Relaxed structures: Pm-3m CsPbCl3(110) on P63mc ZnO(11-20)

2 cells of CsPbCl3(110) on 3 of ZnO(11-20), with [001] along [1-100]; the film is strained by −0.5% and −1.9% in the plane and +1.7% along its normal. The learned potential PET-MAD placed the film on the substrate, for up to three pairs of terminations. DFT then relaxed up to 6 Å on each side of the interface, with the rest of the substrate held and the rest of the film rigid, and the same atoms of each slab alone.

The interface (30 Cl, 10 Cs, 84 O, 10 Pb and 84 Zn atoms), relaxed in r2SCAN+rVV10:
218
Lattice="0 5.5981 0 -15.6056 0 0 0 0 56" pbc="T T F"
O -12.363 0.98 7.597
O -7.161 0.98 7.597
O -1.959 0.98 7.597
O -14.964 4.628 7.6
O -9.762 4.628 7.6
O -4.56 4.628 7.6
Zn -10.541 0.711 7.843
Zn -5.339 0.711 7.843
Zn -0.137 0.711 7.843
Zn -13.14 4.895 7.845
Zn -7.938 4.895 7.845
Zn -2.737 4.895 7.845
O -14.975 1.843 9.219
O -9.773 1.843 9.219
O -4.571 1.843 9.219
Zn -13.005 1.911 9.168
Zn -7.803 1.911 9.168
Zn -2.601 1.911 9.168
Zn -10.404 3.692 9.166
Zn -5.202 3.692 9.166
Zn 0 3.692 9.166
O -12.373 3.761 9.218
O -7.171 3.761 9.218
O -1.97 3.761 9.218
O -12.387 0.95 10.815
Zn -10.413 0.916 10.849
O -7.186 0.95 10.815
Zn -5.211 0.916 10.849
O -1.984 0.95 10.815
Zn -0.009 0.916 10.849
O -14.988 4.651 10.816
O -9.786 4.651 10.816
O -4.584 4.651 10.816
Zn -13.013 4.683 10.85
Zn -7.811 4.683 10.85
Zn -2.61 4.683 10.85
O -14.978 1.866 12.438
Zn -13.003 1.866 12.438
O -9.776 1.866 12.438
Zn -7.801 1.866 12.438
O -4.574 1.866 12.438
Zn -2.599 1.866 12.438
Zn -15.604 3.732 12.438
O -12.377 3.732 12.438
Zn -10.402 3.732 12.438
O -7.175 3.732 12.438
Zn -5.2 3.732 12.438
O -1.974 3.732 12.438
Zn -15.604 0.933 14.054
O -12.377 0.933 14.054
Zn -10.402 0.933 14.054
O -7.175 0.933 14.054
Zn -5.2 0.933 14.054
O -1.974 0.933 14.054
O -14.978 4.665 14.054
Zn -13.003 4.665 14.054
O -9.776 4.665 14.054
Zn -7.801 4.665 14.054
O -4.574 4.665 14.054
Zn -2.599 4.665 14.054
O -14.978 1.866 15.67
Zn -13.003 1.866 15.67
O -9.776 1.866 15.67
Zn -7.801 1.866 15.67
O -4.574 1.866 15.67
Zn -2.599 1.866 15.67
Zn -15.604 3.732 15.67
O -12.377 3.732 15.67
Zn -10.402 3.732 15.67
O -7.175 3.732 15.67
Zn -5.2 3.732 15.67
O -1.974 3.732 15.67
Zn -15.604 0.933 17.286
O -12.377 0.933 17.286
Zn -10.402 0.933 17.286
O -7.175 0.933 17.286
Zn -5.2 0.933 17.286
O -1.974 0.933 17.286
O -14.978 4.665 17.286
Zn -13.003 4.665 17.286
O -9.776 4.665 17.286
Zn -7.801 4.665 17.286
O -4.574 4.665 17.286
Zn -2.599 4.665 17.286
O -14.978 1.866 18.902
Zn -13.003 1.866 18.902
O -9.776 1.866 18.902
Zn -7.801 1.866 18.902
O -4.574 1.866 18.902
Zn -2.599 1.866 18.902
Zn -15.604 3.732 18.902
O -12.377 3.732 18.902
Zn -10.402 3.732 18.902
O -7.175 3.732 18.902
Zn -5.2 3.732 18.902
O -1.974 3.732 18.902
Zn -15.604 0.933 20.518
O -12.377 0.933 20.518
Zn -10.402 0.933 20.518
O -7.175 0.933 20.518
Zn -5.2 0.933 20.518
O -1.974 0.933 20.518
O -14.978 4.665 20.518
Zn -13.003 4.665 20.518
O -9.776 4.665 20.518
Zn -7.801 4.665 20.518
O -4.574 4.665 20.518
Zn -2.599 4.665 20.518
O -14.978 1.866 22.134
Zn -13.003 1.866 22.134
O -9.776 1.866 22.134
Zn -7.801 1.866 22.134
O -4.574 1.866 22.134
Zn -2.599 1.866 22.134
Zn -15.604 3.732 22.134
O -12.377 3.732 22.134
Zn -10.402 3.732 22.134
O -7.175 3.732 22.134
Zn -5.2 3.732 22.134
O -1.974 3.732 22.134
O -12.369 0.919 23.726
O -1.967 0.9 23.714
Zn 0.001 0.898 23.74
O -9.77 4.697 23.715
Zn -7.801 4.699 23.74
O -4.566 4.678 23.726
Zn -5.204 0.939 23.752
Zn -10.391 0.956 23.758
O -7.178 0.975 23.781
O -14.981 4.622 23.781
Zn -2.588 4.641 23.759
Zn -13.007 4.659 23.753
Zn -2.612 1.794 25.34
Zn -12.999 1.877 25.299
O -9.769 1.953 25.316
O -1.966 3.643 25.316
Zn -5.196 3.719 25.298
Zn -10.415 3.803 25.34
O -14.967 1.765 25.39
O -4.594 1.85 25.387
Zn -7.803 1.962 25.375
Zn 0 3.635 25.375
O -12.397 3.747 25.387
O -7.164 3.832 25.389
O -1.953 0.766 26.87
O -12.341 0.939 26.918
O -4.538 4.657 26.917
O -9.756 4.83 26.87
Zn -0.003 0.745 26.977
Zn -5.232 0.88 27.02
Zn -10.356 1.087 27.009
Zn -2.553 4.508 27.009
Zn -13.035 4.716 27.02
Zn -7.806 4.851 26.977
O -7.197 1.129 27.076
O -15 4.466 27.077
Zn -13.048 2.138 28.221
Zn -5.245 3.457 28.22
Zn -2.7 1.668 28.438
Zn -10.503 3.927 28.438
O -9.804 2.161 28.487
Zn -7.931 2.245 28.548
O -2.001 3.434 28.486
Zn -0.129 3.35 28.548
O -14.841 1.6 28.569
O -4.605 1.773 28.636
O -12.407 3.822 28.636
O -7.037 3.996 28.569
Cl -1.918 0.383 30.206
Cl -9.72 5.212 30.205
Pb -14.862 0.602 30.847
Pb -7.059 4.993 30.846
Cl -7.409 2.204 31.026
Cl -15.215 3.39 31.026
Cs -10.937 2.506 31.662
Cs -3.14 3.087 31.661
Cl -4.887 0.106 33.021
Cl -12.689 5.489 33.02
Cl -0.642 0.352 33.356
Cl -8.446 5.243 33.355
Cs -14.611 2.798 35.118
Cl -10.709 2.798 35.118
Cs -6.808 2.798 35.118
Cl -2.906 2.798 35.118
Pb -10.709 5.597 35.118
Pb -2.906 5.597 35.118
Cl -12.66 5.597 37.14
Cl -8.759 5.597 37.14
Cl -4.857 5.597 37.14
Cl -0.956 5.597 37.14
Cl -14.611 2.798 39.162
Cs -10.709 2.798 39.162
Cl -6.808 2.798 39.162
Cs -2.906 2.798 39.162
Pb -14.611 5.597 39.162
Pb -6.808 5.597 39.162
Cl -12.66 5.597 41.184
Cl -8.759 5.597 41.184
Cl -4.857 5.597 41.184
Cl -0.956 5.597 41.184
Cs -14.611 2.798 43.206
Cl -10.709 2.798 43.206
Cs -6.808 2.798 43.206
Cl -2.906 2.798 43.206
Pb -10.709 5.597 43.206
Pb -2.906 5.597 43.206
Cl -8.376 5.593 44.944
Cl -0.573 5.593 44.944
Cl -12.554 5.596 45.348
Cl -4.751 5.596 45.348
Cs -10.756 2.797 46.766
Cs -2.953 2.797 46.766
Cl -14.762 2.793 46.871
Cl -6.959 2.793 46.871
Pb -14.923 5.593 47.327
Pb -7.12 5.593 47.327
Cl -9.561 5.596 48.415
Cl -1.758 5.596 48.415

The strained slab of Pm-3m CsPbCl3(110) alone (30 Cl, 10 Cs and 10 Pb atoms), relaxed in r2SCAN+rVV10:
50
Lattice="0 5.5981 0 -15.6056 0 0 0 0 32" pbc="T T F"
Cl -1.736 5.596 6.745
Cl -9.555 5.597 6.768
Pb -14.907 0.002 7.84
Pb -7.114 0.001 7.851
Cl -14.745 2.799 8.294
Cl -6.957 2.799 8.301
Cs -10.771 2.801 8.393
Cs -2.931 2.798 8.395
Cl -12.553 5.597 9.826
Cl -4.732 5.597 9.81
Cl -8.347 5.595 10.241
Cl -0.556 5.595 10.221
Cs -14.595 2.798 11.959
Cl -10.694 2.798 11.959
Cs -6.793 2.798 11.959
Cl -2.891 2.798 11.959
Pb -10.694 5.597 11.959
Pb -2.891 5.597 11.959
Cl -12.645 5.597 13.981
Cl -8.743 5.597 13.981
Cl -4.842 5.597 13.981
Cl -0.941 5.597 13.981
Cl -14.595 2.798 16.003
Cs -10.694 2.798 16.003
Cl -6.793 2.798 16.003
Cs -2.891 2.798 16.003
Pb -14.595 5.597 16.003
Pb -6.793 5.597 16.003
Cl -12.645 5.597 18.025
Cl -8.743 5.597 18.025
Cl -4.842 5.597 18.025
Cl -0.941 5.597 18.025
Cs -14.595 2.798 20.046
Cl -10.694 2.798 20.046
Cs -6.793 2.798 20.046
Cl -2.891 2.798 20.046
Pb -10.694 5.597 20.046
Pb -2.891 5.597 20.046
Cl -8.361 5.593 21.784
Cl -0.558 5.593 21.784
Cl -12.538 5.596 22.188
Cl -4.736 5.596 22.188
Cs -10.741 2.798 23.606
Cs -2.938 2.798 23.606
Cl -14.747 2.794 23.712
Cl -6.944 2.794 23.712
Pb -14.908 5.594 24.168
Pb -7.105 5.594 24.168
Cl -9.546 5.597 25.255
Cl -1.743 5.597 25.255
